Relaxed surfaces of MgSiAlP3 (Cc)

Miller indices refer to the conventional cell with roughly a = 6.7 Å, b = 11.7 Å, c = 6.7 Å, beta = 109.5°. A slab's termination, or an adsorbate's site, needn't be the most stable one. Unless it was free, the lattice is the bulk crystal's, which may come from another functional.

A (13-3) slab (12 Al, 12 Mg, 36 P and 12 Si atoms), relaxed in r2SCAN with the first 24 atoms held:
72
Lattice="11.6428 0 0 3.9937 11.2009 0 0 0 24.1202" pbc="T T F"
P 2.387 0.768 10.991
P 6.267 6.141 10.986
P 6.116 0.532 11.098
Mg 11.982 4.895 11.06
Al 4.195 4.952 11.13
Si 8.185 4.96 11.064
P 2.353 6.494 11.077
Mg 4.245 10.54 11.09
Al 12.071 10.473 11.075
Si 8.215 10.597 11.088
P 9.864 0.858 11.202
P 9.923 6.314 11.221
P 8.132 3.583 12.904
P 12.012 8.957 12.899
Al 2.18 2.087 12.988
Mg 5.996 2.154 13.003
Si 9.967 2.211 13.002
P 11.861 3.347 13.011
Mg 6.084 7.71 12.973
Al 9.94 7.768 13.043
Si 13.93 7.776 12.977
P 8.098 9.31 12.99
P 3.966 3.673 13.115
P 4.026 9.129 13.134
P 6.375 0.515 6.972
P 10.202 6.19 6.958
P 2.562 1.007 7.143
P 6.62 6.459 7.051
P 9.923 0.865 7.167
P 13.934 6.554 7.246
Mg 4.456 10.862 7.534
Mg 4.424 5.292 7.59
Al 12.146 5.17 7.72
Si 8.363 5.366 7.702
Si 12.208 10.874 7.729
Al 8.341 10.89 7.756
Si 2.473 2.094 9.081
Mg 6.26 2.068 9.064
P 12.162 3.282 9.064
Al 6.313 7.613 9.109
Mg 10.131 7.688 9.085
Si 14.127 7.737 9.108
P 4.361 8.927 9.092
P 12.269 9.118 9.115
Al 10.1 2.1 9.166
P 8.292 3.674 9.188
P 4.2 3.486 9.274
P 8.119 9.183 9.323
P 2.105 0.554 14.842
P 13.856 6.349 14.811
P 9.854 0.889 14.864
Al 7.9 4.937 14.927
P 5.939 6.177 14.948
Si 8.018 10.583 14.914
Si 4.066 4.969 14.973
P 9.786 6.42 14.993
Mg 11.839 10.482 15.014
P 5.815 0.709 15.059
Mg 11.772 4.834 15.09
Al 4.057 10.493 15.061
Al 5.804 2.605 16.335
Si 9.868 8.16 16.332
Si 9.825 2.554 16.379
Al 13.764 8.108 16.408
Mg 5.818 8.075 16.543
Mg 1.985 2.378 16.567
P 7.909 3.546 16.846
P 8.044 9.316 16.771
P 3.97 3.888 16.916
P 11.698 8.971 17.118
P 3.814 9.443 17.131
P 11.487 3.487 17.276

A (11-1) slab (6 Al, 6 Mg, 18 P and 6 Si atoms), relaxed in r2SCAN with the first 12 atoms held:
36
Lattice="6.8095 0 0 2.3631 7.568 0 0 0 27.667" pbc="T T F"
P 3.201 7.537 12.001
P 1.733 3.531 12.067
Mg 4.147 2.942 12.381
Si 5.329 6.818 12.459
P 4.134 0.755 13.577
P 5.225 4.878 13.688
Al 6.36 0.218 14.016
Al 7.444 4.033 14.061
P 1.977 5.696 15.136
P 7.217 2.033 15.318
Mg 2.825 1.329 15.634
Si 4.105 5.174 15.666
P 7.227 7.111 7.081
P 6.921 4.917 7.301
Mg 2.762 7.521 7.772
Si 1.85 3.929 8.217
P 3.452 5.27 8.635
P 1.956 1.74 8.805
Al 4.167 0.643 9.092
Al 5.587 4.538 9.247
P 5.492 2.376 10.188
P 6.334 6.369 10.528
Si 0.815 1.936 10.845
Mg 1.954 5.677 10.818
P 4.076 3.205 16.822
P 4.95 6.773 16.925
Mg 7.384 6.134 17.219
Si 6.204 2.517 17.285
P 6.122 0.572 18.444
P 7.422 3.948 18.429
Al 2.895 3.553 18.953
Al 3.806 7.13 19.024
Si 4.407 0.076 19.759
P 2.745 1.401 19.974
Mg 5.957 5.097 20.072
P 3.525 5.266 20.393
